Relaxed structures: R-3m SrCN2(01-12) on R3m MoS2(0001)

4 cells of SrCN2(01-12) on 10 of MoS2(0001), with [01-1-1] along [10-10]; the film is strained by +0.5% and −0.5% in the plane and +0.2% along its normal. The learned potential PET-MAD placed the film on the substrate, for up to three pairs of terminations. DFT then relaxed up to 6 Å on each side of the interface, with the rest of the substrate held and the rest of the film rigid, and the same atoms of each slab alone.

The interface (24 C, 40 Mo, 48 N, 80 S and 24 Sr atoms), relaxed in r2SCAN+rVV10:
216
Lattice="0 5.5037 0 -15.8878 0 0 0 0 53.76" pbc="T T F"
S -14.301 0.926 6.586
S -11.123 0.926 6.586
S -7.946 0.926 6.586
S -4.768 0.926 6.586
S -1.591 0.926 6.586
S -12.712 3.678 6.586
S -9.535 3.678 6.586
S -6.357 3.678 6.586
S -3.18 3.678 6.586
S -0.002 3.678 6.586
Mo -12.713 0.008 8.14
Mo -9.535 0.008 8.14
Mo -6.358 0.008 8.14
Mo -3.18 0.008 8.14
Mo -0.003 0.008 8.14
Mo -14.302 2.76 8.14
Mo -11.124 2.76 8.14
Mo -7.946 2.76 8.14
Mo -4.769 2.76 8.14
Mo -1.591 2.76 8.14
S -14.301 0.927 9.694
S -11.123 0.927 9.694
S -7.946 0.927 9.694
S -4.768 0.927 9.694
S -1.591 0.927 9.694
S -12.712 3.679 9.694
S -9.535 3.679 9.694
S -6.357 3.679 9.694
S -3.179 3.679 9.694
S -0.002 3.679 9.694
S -12.71 0 12.729
S -9.533 0 12.729
S -6.355 0 12.729
S -3.178 0 12.729
S 0 0 12.729
S -14.299 2.752 12.729
S -11.121 2.752 12.729
S -7.944 2.752 12.729
S -4.766 2.752 12.729
S -1.589 2.752 12.729
Mo -12.71 1.835 14.283
Mo -9.533 1.835 14.283
Mo -6.355 1.835 14.283
Mo -3.178 1.835 14.283
Mo 0 1.835 14.283
Mo -14.299 4.586 14.283
Mo -11.121 4.586 14.283
Mo -7.944 4.586 14.283
Mo -4.766 4.586 14.283
Mo -1.589 4.586 14.283
S -12.71 0 15.838
S -9.533 0 15.838
S -6.355 0 15.838
S -3.178 0 15.838
S 0 0 15.838
S -14.299 2.752 15.838
S -11.121 2.752 15.838
S -7.944 2.752 15.838
S -4.766 2.752 15.838
S -1.589 2.752 15.838
S -12.71 1.835 18.932
S -9.533 1.835 18.932
S -6.355 1.835 18.932
S -3.178 1.835 18.932
S 0 1.835 18.932
S -14.299 4.586 18.932
S -11.121 4.586 18.932
S -7.944 4.586 18.932
S -4.766 4.586 18.932
S -1.589 4.586 18.932
Mo -14.299 0.917 20.486
Mo -11.121 0.917 20.486
Mo -7.944 0.917 20.486
Mo -4.766 0.917 20.486
Mo -1.589 0.917 20.486
Mo -12.71 3.669 20.486
Mo -9.533 3.669 20.486
Mo -6.355 3.669 20.486
Mo -3.178 3.669 20.486
Mo 0 3.669 20.486
S -12.71 1.835 22.041
S -9.533 1.835 22.041
S -6.355 1.835 22.041
S -3.178 1.835 22.041
S 0 1.835 22.041
S -14.299 4.586 22.041
S -11.121 4.586 22.041
S -7.944 4.586 22.041
S -4.766 4.586 22.041
S -1.589 4.586 22.041
S -14.307 0.897 25.1
S -11.124 0.887 25.073
S -7.929 0.888 25.075
S -4.747 0.897 25.102
S -1.584 0.901 25.114
S -9.526 3.649 25.055
S -12.716 3.654 25.073
S -6.337 3.654 25.076
S -3.166 3.662 25.105
S -0.001 3.662 25.103
Mo -14.292 2.741 26.642
Mo -11.115 2.735 26.609
Mo -7.939 2.736 26.611
Mo -4.762 2.741 26.644
Mo -12.707 5.476 26.639
Mo -9.527 5.471 26.622
Mo -6.346 5.476 26.642
Mo -1.583 2.742 26.657
Mo -15.886 5.485 26.669
Mo -3.168 5.485 26.67
S -14.28 0.909 28.198
S -11.107 0.9 28.167
S -7.948 0.901 28.169
S -4.773 0.91 28.2
S -1.582 0.918 28.217
S -15.872 3.646 28.223
S -12.687 3.641 28.19
S -9.528 3.639 28.169
S -6.368 3.642 28.193
S -3.18 3.646 28.225
N -13.485 4.838 31.047
N -5.514 4.838 31.043
N -1.557 4.836 30.982
N -9.498 4.843 31.083
Sr -15.464 0.875 31.296
Sr -3.535 0.877 31.292
C -1.556 3.668 31.339
Sr -11.491 0.86 31.364
Sr -7.508 0.862 31.361
C -13.483 3.662 31.377
C -9.499 3.664 31.4
C -5.516 3.664 31.374
N -13.476 2.474 31.712
N -9.5 2.471 31.72
N -5.523 2.475 31.711
N -1.555 2.489 31.704
N -15.469 0.758 33.876
N -11.491 0.768 33.934
N -7.507 0.767 33.931
N -3.53 0.757 33.873
Sr -13.483 2.383 34.345
Sr -5.516 2.383 34.344
Sr -1.556 2.388 34.335
Sr -9.499 2.387 34.353
C -15.465 5.136 34.37
C -11.491 5.135 34.402
C -7.507 5.136 34.4
C -3.534 5.137 34.368
N -15.461 4.01 34.864
N -11.491 3.998 34.867
N -7.507 3.998 34.867
N -3.538 4.011 34.864
N -13.471 2.129 36.953
N -9.499 2.129 36.953
N -5.527 2.129 36.953
N -1.555 2.129 36.953
C -13.471 1.009 37.467
C -9.499 1.009 37.467
C -5.527 1.009 37.467
C -1.555 1.009 37.467
Sr -15.457 3.761 37.466
Sr -11.485 3.761 37.466
Sr -7.513 3.761 37.466
Sr -3.541 3.761 37.466
N -13.471 5.392 37.98
N -9.499 5.392 37.98
N -5.527 5.392 37.98
N -1.555 5.392 37.98
N -15.457 3.533 40.076
N -11.485 3.533 40.076
N -7.513 3.533 40.076
N -3.541 3.533 40.076
C -15.457 2.413 40.59
C -11.485 2.413 40.59
C -7.513 2.413 40.59
C -3.541 2.413 40.59
Sr -13.471 5.165 40.59
Sr -9.499 5.165 40.59
Sr -5.527 5.165 40.59
Sr -1.555 5.165 40.59
N -15.457 1.293 41.104
N -11.485 1.293 41.104
N -7.513 1.293 41.104
N -3.541 1.293 41.104
N -13.472 4.951 43.208
N -9.5 4.951 43.208
N -5.528 4.951 43.208
N -1.556 4.951 43.208
Sr -15.457 1.071 43.735
Sr -11.485 1.071 43.735
Sr -7.513 1.071 43.735
Sr -3.541 1.071 43.735
C -13.472 3.827 43.699
C -9.5 3.827 43.699
C -5.528 3.827 43.699
C -1.556 3.827 43.699
N -13.472 2.7 44.185
N -9.5 2.7 44.185
N -5.528 2.7 44.185
N -1.556 2.7 44.185
N -15.454 0.954 46.391
N -11.482 0.954 46.391
N -7.51 0.954 46.391
N -3.538 0.954 46.391
Sr -13.468 2.592 46.745
Sr -9.496 2.592 46.745
Sr -5.524 2.592 46.745
Sr -1.552 2.592 46.745
C -15.454 5.283 46.786
C -11.482 5.283 46.786
C -7.51 5.283 46.786
C -3.538 5.283 46.786
N -15.455 4.122 47.153
N -11.483 4.122 47.153
N -7.511 4.122 47.153
N -3.539 4.122 47.153

The strained slab of R-3m SrCN2(01-12) alone (24 C, 48 N and 24 Sr atoms), relaxed in r2SCAN+rVV10:
96
Lattice="0 5.5037 0 -15.8878 0 0 0 0 30.24" pbc="T T F"
N -13.468 4.81 7.024
N -9.496 4.81 7.024
N -5.524 4.811 7.023
N -1.552 4.811 7.023
Sr -15.454 0.835 7.416
Sr -11.482 0.835 7.416
Sr -7.51 0.835 7.416
Sr -3.538 0.835 7.415
C -13.468 3.647 7.395
C -9.496 3.647 7.395
C -5.524 3.647 7.395
C -1.552 3.647 7.395
N -13.468 2.469 7.78
N -9.496 2.469 7.78
N -5.524 2.469 7.78
N -1.552 2.47 7.78
N -15.456 0.742 9.973
N -11.484 0.742 9.973
N -7.511 0.742 9.973
N -3.539 0.742 9.973
Sr -13.47 2.373 10.423
Sr -9.498 2.373 10.423
Sr -5.526 2.373 10.423
Sr -1.554 2.373 10.423
C -15.456 5.117 10.463
C -11.484 5.117 10.463
C -7.512 5.117 10.463
C -3.54 5.118 10.463
N -15.456 3.989 10.95
N -11.484 3.989 10.95
N -7.512 3.989 10.95
N -3.54 3.989 10.95
N -13.47 2.135 13.045
N -9.498 2.135 13.045
N -5.526 2.135 13.045
N -1.554 2.135 13.045
C -13.47 1.015 13.559
C -9.498 1.015 13.559
C -5.526 1.015 13.559
C -1.554 1.015 13.559
Sr -15.456 3.767 13.558
Sr -11.484 3.767 13.558
Sr -7.512 3.767 13.558
Sr -3.54 3.767 13.558
N -13.47 5.399 14.072
N -9.498 5.399 14.072
N -5.526 5.399 14.072
N -1.554 5.399 14.072
N -15.456 3.539 16.168
N -11.484 3.539 16.168
N -7.512 3.539 16.168
N -3.54 3.539 16.168
C -15.456 2.419 16.682
C -11.484 2.419 16.682
C -7.512 2.419 16.682
C -3.54 2.419 16.682
Sr -13.47 5.171 16.682
Sr -9.498 5.171 16.682
Sr -5.526 5.171 16.682
Sr -1.554 5.171 16.682
N -15.456 1.299 17.196
N -11.484 1.299 17.196
N -7.512 1.299 17.196
N -3.54 1.299 17.196
N -13.47 4.957 19.3
N -9.498 4.957 19.3
N -5.527 4.957 19.3
N -1.555 4.957 19.3
Sr -15.455 1.077 19.827
Sr -11.483 1.077 19.827
Sr -7.511 1.077 19.827
Sr -3.539 1.077 19.827
C -13.471 3.833 19.791
C -9.499 3.833 19.791
C -5.527 3.833 19.791
C -1.555 3.833 19.791
N -13.471 2.706 20.277
N -9.499 2.706 20.277
N -5.527 2.706 20.277
N -1.555 2.706 20.277
N -15.453 0.96 22.483
N -11.48 0.96 22.483
N -7.509 0.96 22.483
N -3.537 0.96 22.483
Sr -13.467 2.598 22.837
Sr -9.495 2.598 22.837
Sr -5.523 2.598 22.837
Sr -1.551 2.598 22.837
C -15.453 5.289 22.878
C -11.481 5.289 22.878
C -7.509 5.289 22.878
C -3.537 5.289 22.878
N -15.454 4.128 23.245
N -11.482 4.128 23.245
N -7.51 4.128 23.245
N -3.538 4.128 23.245
